Relaxed structures: amorphous Sb40Ge13Te47

A learned potential made each cell by melting and quenching, and DFT then relaxed it at 0 K.

A cell of the glass, with its volume free (13 Ge, 40 Sb and 47 Te atoms), relaxed in r2SCAN+rVV10:
100
Lattice="15.0191 0 0 0 15.0191 0 0 0 15.0191" pbc="T T T"
Te 0.84 4.406 0.027
Sb 4.749 1.927 0.528
Te 11.317 4.402 0.573
Te 1.7 13.332 0.833
Sb 7.329 11.715 0.954
Te 7.781 2.088 1.061
Sb 10.75 0.417 1.211
Sb 13.913 7.437 1.182
Sb 11.049 7.718 1.58
Te 6.913 9.004 1.73
Te 11.424 10.552 1.733
Sb 12.994 13.661 1.755
Sb 0.577 10.9 1.894
Sb 4.785 5.745 1.982
Sb 13.812 4.674 2.053
Sb 2.253 7.179 2.081
Sb 0.17 0.402 2.268
Sb 3.285 9.91 2.352
Te 5.148 12.867 2.382
Te 4.086 3.187 3.023
Te 8.015 5.416 2.959
Sb 10.207 3.698 3.16
Sb 6.99 0.659 3.326
Te 9.405 14.031 3.31
Te 8.563 9.588 4.046
Te 14.123 8.272 4.109
Te 12.971 1.677 4.322
Te 11.75 5.558 4.637
Sb 15.011 11.165 4.698
Te 1.049 14.029 4.655
Te 0.719 4.454 4.761
Sb 1.673 7.208 4.873
Ge 7.983 7.176 4.94
Sb 12.192 11.915 4.856
Sb 5.806 12.036 5.016
Te 5.338 6.758 5.142
Te 3.333 10.437 5.133
Sb 8.041 2.285 5.485
Ge 2.204 2.255 5.733
Sb 10.267 0.464 5.903
Ge 14.203 0.195 6.115
Ge 13.333 3.871 6.238
Te 4.571 14.283 6.274
Sb 11.609 9.481 6.395
Te 8.43 13.364 6.809
Ge 6.813 0.403 7.048
Sb 9.6 6.902 7.139
Te 4.259 3.277 7.205
Sb 12.565 13.45 7.343
Sb 14.269 8.868 7.708
Te 0.384 1.828 7.771
Te 7.57 4.991 7.844
Sb 5.114 6.687 7.966
Te 10.664 2.767 8.058
Te 5.91 9.441 8.096
Te 14.99 12.128 8.126
Sb 1.544 5.315 8.26
Te 13.781 5.977 8.435
Te 10.48 10.756 8.644
Te 2.2 7.978 9.077
Sb 8.736 8.605 9.386
Ge 6.679 0.476 9.555
Ge 3.69 2.441 9.646
Te 3.054 11.342 9.643
Te 2.997 14.982 9.775
Sb 13.503 0.358 10.179
Ge 10.994 1.347 10.175
Te 10.709 6.59 10.288
Sb 12.997 9.171 10.292
Ge 5.214 13.658 10.523
Te 9.014 14.575 10.499
Sb 8.542 4.766 10.604
Ge 4.93 9.698 10.567
Ge 14.297 11.525 10.604
Te 6.03 2.706 10.821
Te 1.92 4.024 10.792
Te 6.418 6.666 10.961
Sb 0.046 7.411 11.289
Te 12.396 13.118 11.571
Sb 13.741 2.884 11.723
Ge 3.626 7.791 11.769
Te 7.046 10.783 11.778
Sb 1.602 11.912 11.988
Te 10.948 2.712 12.416
Te 10.82 10.132 12.861
Ge 8.44 0.645 13.039
Te 1.536 9.209 13.037
Te 5.802 14.523 13.122
Te 13.256 6.272 13.367
Sb 7.421 7.677 13.445
Te 2.412 1.061 13.467
Sb 10.669 7.45 13.699
Sb 5.36 11.725 13.837
Sb 14.152 13.184 14.127
Sb 14.924 1.894 14.232
Te 7.556 4.925 14.175
Te 9.871 13.712 14.202
Sb 4.735 4.585 14.315
Te 4.824 8.344 14.358
Sb 13.175 10.353 14.526

A cell of the glass, with its volume free (13 Ge, 40 Sb and 47 Te atoms), relaxed in r2SCAN+rVV10:
100
Lattice="14.9219 0 0 0 14.9219 0 0 0 14.9219" pbc="T T T"
Ge 10.11 9.988 0.085
Te 2.853 0.694 0.25
Sb 8.861 5.711 0.2
Te 1.119 11.523 0.228
Sb 8.835 0.227 0.313
Te 2.827 4.275 0.308
Sb 3.922 11.31 0.491
Te 12.149 11.557 0.696
Te 6.358 7.173 0.854
Sb 11.834 2.303 0.958
Sb 10.944 7.579 1.013
Sb 13.644 4.55 1.121
Ge 2.666 6.72 1.301
Te 7.976 11.184 1.304
Sb 4.863 13.926 1.382
Sb 7.137 1.864 1.953
Sb 0.019 13.359 2.057
Te 0.297 7.485 2.204
Ge 9.932 13.103 2.518
Te 0.551 3.293 2.945
Sb 7 9.195 3.049
Te 3.792 9.974 2.991
Sb 9.233 3.525 3.079
Te 4.82 3.913 3.447
Te 11.986 0.114 3.473
Te 9.61 7.859 3.486
Sb 12.25 9.572 3.545
Ge 3.523 6.194 3.623
Te 2.092 14.446 3.671
Te 7.729 14.223 3.868
Te 14.523 11.451 4.183
Sb 0.918 5.798 4.377
Sb 7.175 4.976 4.619
Te 12.013 5.388 4.746
Te 10.41 11.432 4.79
Sb 4.323 12.281 4.836
Sb 9.428 1.388 5.109
Sb 13.714 2.437 5.242
Sb 12.632 13.182 5.511
Sb 4.474 7.773 5.683
Sb 13.197 7.791 5.736
Te 6.8 10.832 5.767
Sb 0.535 0.09 5.99
Sb 1.774 9.014 6.071
Sb 2.562 2.07 6.535
Te 5.089 14.792 6.483
Te 7.322 2.914 6.557
Te 8.693 7.525 6.861
Te 2.69 11.574 7.032
Sb 7.558 13.289 7.062
Te 0.403 3.873 7.17
Sb 11.095 9.328 7.331
Sb 10.54 4.703 7.355
Te 4.162 5.581 7.411
Te 11.666 2.004 7.568
Te 13.753 10.99 7.973
Sb 5.178 9.628 8.347
Sb 12.965 5.969 8.407
Te 1.355 7.735 8.594
Sb 8.984 1.476 8.946
Te 9.672 11.549 9.038
Ge 2.525 1.133 9.061
Ge 4.597 14.615 9.214
Sb 12.054 13.066 9.286
Sb 6.37 5.392 9.367
Sb 7.485 8.126 9.38
Te 6.151 12.29 9.45
Te 0.553 14.51 9.649
Te 11.271 7.836 9.746
Ge 14.784 9.496 9.974
Te 6.252 1.501 10.207
Te 9.296 3.99 10.194
Sb 13.815 2.349 10.299
Te 2.638 3.216 10.659
Sb 3.703 8.816 10.752
Te 13.185 5.027 11.109
Te 1.816 10.911 11.064
Te 10.11 14.825 11.225
Ge 12.663 9.565 11.534
Te 4.952 5.67 11.837
Te 13.282 12.496 11.792
Te 3.74 13.677 11.896
Ge 11.981 1.623 12.136
Ge 0.735 2.359 12.303
Te 5.903 9.928 12.258
Sb 0.762 6.655 12.507
Te 8.873 6.868 12.547
Te 9.694 10.66 12.55
Sb 1.183 14.61 12.781
Sb 4.87 1.201 12.98
Sb 8.502 2.139 13.084
Ge 6.387 7.526 13.062
Ge 11.108 12.936 13.425
Sb 10.892 3.71 13.543
Te 13.562 8.099 13.629
Sb 6.555 13.91 13.935
Ge 0.556 4.328 13.952
Te 2.855 8.14 14.039
Te 13.112 0.378 14.202
Te 6.502 3.537 14.592

A cell of the glass, with its volume free (13 Ge, 40 Sb and 47 Te atoms), relaxed in r2SCAN+rVV10:
100
Lattice="14.9234 0 0 0 14.9234 0 0 0 14.9234" pbc="T T T"
Ge 7.565 5.502 0.015
Sb 11.282 1.048 0.11
Sb 12.602 9.261 0.058
Sb 6.111 9.993 0.411
Sb 14.266 13.07 0.571
Sb 1.156 7.405 0.726
Sb 0.786 2.153 0.773
Ge 13.09 2.845 1.057
Sb 4.589 3.52 1.119
Te 9.869 6.14 1.059
Te 7.184 12.984 1.32
Te 13.444 7.034 1.715
Te 10.269 10.249 1.664
Sb 3.452 13.477 1.651
Te 5.574 6.171 1.776
Ge 1.624 9.908 1.781
Sb 9.611 2.568 1.996
Te 11.848 13.835 2.132
Ge 7.951 9.041 2.263
Te 14.231 10.967 2.54
Te 1.106 14.859 2.67
Te 1.744 4.433 2.768
Sb 3.988 10.03 3.103
Sb 5.849 0.837 3.308
Sb 8.674 0.252 3.442
Sb 8.261 6.559 3.471
Te 12.122 2.882 3.57
Ge 13.169 0.388 4.121
Te 7.504 10.804 4.194
Sb 3.474 7.474 4.422
Te 10.627 7.97 4.507
Sb 2.471 2.462 4.656
Te 6.202 3.27 4.746
Te 0.746 8.237 4.722
Sb 14.205 5.765 4.911
Sb 3.474 12.224 4.998
Te 5.975 14.038 5.563
Te 11.625 11.083 5.854
Sb 8.163 1.573 5.999
Te 14.904 2.251 6.098
Te 11.321 14.867 6.129
Te 7.011 7.077 6.244
Sb 9.961 3.946 6.325
Sb 8.873 9.44 6.266
Te 0.776 11.51 6.263
Te 3.164 4.645 6.404
Sb 11.921 6.585 6.752
Sb 4.483 8.098 7.129
Sb 13.468 9.218 7.079
Te 3.152 0.045 7.225
Sb 4.765 10.963 7.284
Sb 0.507 4.95 7.386
Sb 11.907 2.313 7.798
Sb 12.55 12.873 7.952
Sb 0.648 0.375 8.524
Te 1.389 7.752 8.476
Sb 2.099 10.697 8.552
Te 8.562 14.27 8.619
Te 8.342 4.028 8.662
Sb 3.979 2.745 8.776
Te 9.485 8.069 9.293
Sb 10.192 12.102 9.432
Te 12.465 4.978 9.561
Sb 4.393 13.717 9.712
Te 4.616 5.447 9.754
Te 13.185 10.105 9.772
Sb 10.003 1.52 9.859
Te 1.36 2.79 10.003
Sb 6.221 8.653 10.065
Te 12.586 0.121 10.403
Sb 9.875 5.56 10.652
Ge 2.316 6.686 10.84
Te 1.761 13.558 10.823
Te 5.242 1.194 10.959
Ge 10.824 9.554 11.15
Sb 7.29 11.15 11.095
Te 3.682 8.974 11.491
Ge 13.993 7.032 11.595
Ge 13.34 2.947 11.693
Sb 5.894 4.265 12.049
Sb 11.134 13.225 12.013
Ge 2.243 1.062 12.123
Te 4.984 12.06 12.454
Sb 7.069 6.884 12.597
Te 11.529 7.456 12.835
Te 8.266 14.631 12.755
Te 10.869 3.285 12.865
Te 13.36 11.742 12.93
Te 14.725 4.889 13.146
Te 14.621 0.801 13.335
Te 0.437 8.83 13.337
Te 3.458 4.304 13.506
Te 8.48 10.197 13.497
Sb 4.668 7.755 14.01
Ge 6.163 13.869 13.996
Ge 9.37 12.715 14.536
Te 4.051 0.457 14.551
Ge 12.422 4.982 14.662
Te 2.163 11.681 14.73
Te 7.203 2.813 14.834

A cell of the glass, with its volume free (13 Ge, 40 Sb and 47 Te atoms), relaxed in r2SCAN+rVV10:
100
Lattice="14.9987 0 0 0 14.9987 0 0 0 14.9987" pbc="T T T"
Sb 14.046 9.35 0.087
Sb 1.259 2.175 0.197
Te 5.544 3.542 0.321
Te 5.734 7.949 0.318
Ge 11.451 2.475 0.418
Te 8.442 11.539 0.946
Te 5.273 14.595 0.894
Sb 12.771 0.158 1.015
Te 13.459 4.778 1.359
Sb 3.797 12.017 1.464
Ge 10.979 11.597 1.609
Sb 3.466 2.485 2.022
Te 8.374 6.183 2.009
Sb 0.272 0.502 2.348
Sb 0.733 6.521 2.274
Te 2.39 9.403 2.253
Sb 7.989 3.362 2.424
Sb 11.168 9.117 2.614
Te 13.892 9.817 2.88
Sb 11.038 13.934 2.968
Ge 11.225 5.482 3.073
Te 5.675 10.493 3.084
Sb 6.959 14.969 3.059
Te 10.74 2.82 3.42
Sb 14.352 2.923 3.637
Sb 7.844 12.237 3.68
Sb 1.905 4.315 3.796
Te 2.728 13.223 3.83
Te 4.837 5.987 3.935
Sb 7.362 7.496 4.376
Te 13.209 13.471 4.709
Ge 4.902 14.44 4.669
Te 13.195 6.298 4.965
Sb 6.771 3.585 5.127
Te 9.863 9.268 5.099
Te 1.527 8.168 5.602
Te 3.849 1.576 5.671
Sb 4.053 10.848 5.811
Te 8.603 5.551 6.066
Ge 3.823 7.041 6.112
Te 8.312 1.27 6.236
Te 14.903 1.871 6.389
Te 6.035 12.835 6.426
Ge 0.462 5.923 6.648
Te 12.863 10.222 6.666
Sb 12.301 0.168 6.836
Sb 0.749 12.919 6.838
Ge 1.966 0.332 7.029
Sb 11.716 7.61 6.973
Te 5.567 8.743 7.11
Te 9.954 13.427 7.543
Te 3.207 5.181 7.896
Te 2.565 11.439 8.349
Ge 11.029 11.233 8.353
Sb 8.906 3.053 8.512
Sb 6.207 2.154 8.557
Te 9.015 9.576 8.747
Te 12.507 3.755 8.795
Te 14.112 7.056 8.877
Sb 13.878 13.772 8.864
Sb 0.298 3.287 9.101
Sb 5.836 5.908 9.295
Sb 14.672 9.844 9.257
Te 2.839 0.656 9.462
Te 5.592 12.167 9.757
Ge 2.181 6.939 10.031
Sb 7.377 14.682 10.027
Te 8.693 5.911 10.298
Sb 0.25 0.766 10.568
Sb 10.743 8.225 10.647
Te 12.284 10.847 10.685
Te 9.73 1.589 10.902
Te 5.427 3.66 10.941
Te 4.7 7.826 11.087
Te 1.636 4.582 11.444
Sb 11.428 4.198 11.51
Sb 7.404 10.633 11.463
Sb 1.501 11.986 11.674
Te 0.868 9.233 11.91
Te 9.195 12.701 11.918
Ge 4.124 12.965 11.921
Te 5.838 0.369 12.296
Te 13.217 6.628 12.318
Te 13.107 2.39 12.878
Ge 8.219 6.392 12.886
Sb 7.868 2.425 13.119
Sb 9.537 8.776 13.267
Sb 5.539 5.944 13.376
Ge 14.797 4.629 13.536
Te 2.378 0.097 13.585
Te 5.444 11.335 13.604
Sb 13.439 13.682 13.634
Ge 7.337 13.53 14.025
Te 9.771 4.649 14.149
Sb 12.021 11.242 14.191
Sb 1.03 12.733 14.462
Sb 3.099 8.78 14.603
Sb 11.791 7.313 14.689
Te 9.343 0.661 14.839
Te 2.084 6.107 14.803

A cell of the glass, with its volume free (13 Ge, 40 Sb and 47 Te atoms), relaxed in r2SCAN+rVV10:
100
Lattice="15.0107 0 0 0 15.0107 0 0 0 15.0107" pbc="T T T"
Te 10.775 13.142 0.008
Te 14.838 5.982 0.152
Te 3.036 14.679 0.556
Ge 12.849 7.587 0.914
Sb 7.972 3.24 0.98
Sb 9.057 7.524 1.165
Ge 2.985 8.733 1.22
Ge 7.103 5.709 1.471
Te 0.738 10.278 1.474
Te 4.709 10.798 1.514
Te 11.148 5.729 1.686
Sb 9.877 10.969 1.708
Sb 3.058 5.724 1.801
Sb 5.639 14.581 1.901
Te 2.286 2.965 1.991
Te 14.839 14.384 2.203
Sb 11.442 1.091 2.631
Sb 5.951 2.357 2.856
Ge 13.96 8.797 2.977
Te 8.827 15.005 3.142
Sb 1.726 12.514 3.16
Te 12.225 10.783 3.364
Te 14.127 3.068 3.538
Sb 5.436 5.65 3.571
Sb 1.003 6.26 3.795
Te 8.852 8.476 3.885
Sb 5.999 8.527 4.004
Sb 9.438 12.445 4.162
Te 12.932 14.337 4.33
Sb 11.366 3.441 4.39
Sb 3.359 3.023 4.592
Te 8.562 4.981 4.714
Te 6.753 11.863 4.706
Te 2.522 8.433 4.891
Te 2.81 0.232 4.973
Ge 0.063 9.319 5.232
Sb 7.573 2.299 5.317
Te 12.238 6.515 5.372
Te 0.099 11.938 5.471
Sb 14.507 1.379 5.817
Sb 1.015 4.306 5.961
Te 3.999 11.392 6.708
Sb 6.302 8.099 6.835
Te 10.254 14.503 6.839
Te 5.711 3.848 6.929
Ge 10.307 7.479 7.011
Te 6.064 14.932 7.039
Sb 12.426 2.931 7.116
Sb 7.84 10.648 7.109
Ge 7.798 5.666 7.278
Ge 14.235 8.589 7.484
Te 11.867 9.809 7.463
Ge 3.356 14.745 7.562
Sb 13.667 5.849 7.746
Sb 3.691 8.794 7.986
Te 2.488 5.78 8.104
Sb 1.54 12.527 8.257
Ge 11.016 1.24 8.641
Te 8.972 2.901 8.617
Sb 10.052 12.394 8.701
Te 2.056 1.768 8.85
Sb 5.893 12.019 8.789
Te 14.005 14.015 8.756
Ge 7.394 0.835 9.115
Te 11.265 6.254 9.34
Te 0.482 9.994 9.404
Sb 4.192 3.659 9.752
Ge 11.675 8.918 10.126
Te 6.202 5.978 10.283
Te 9.021 9.492 10.258
Sb 12.977 11.854 10.271
Te 13.939 3.106 10.363
Te 5.054 9.811 10.383
Sb 8.479 13.873 10.601
Te 2.925 12.995 10.807
Te 5.74 1.508 11.016
Sb 2.405 6.678 10.983
Sb 11.088 15.006 11.125
Te 14.624 6.879 11.225
Sb 2.23 0.615 11.481
Sb 14.316 0.493 11.7
Sb 7.829 3.926 11.829
Te 2.704 4.19 12.223
Sb 7.292 7.785 12.228
Sb 9.796 11.439 12.647
Te 14.339 12.489 12.736
Te 10.387 2.154 12.839
Sb 12.812 3.802 12.853
Sb 5.875 12.845 12.925
Te 9.385 6.069 13.029
Te 2.829 8.768 13.404
Sb 0.03 8.36 13.608
Te 11.553 9.398 13.695
Sb 5.844 3.507 13.983
Te 14.392 1.926 14.223
Te 7.452 10.798 14.178
Te 5.498 6.321 14.428
Sb 3.422 12.144 14.369
Te 6.936 15.007 14.454
Ge 12.957 11.499 14.91
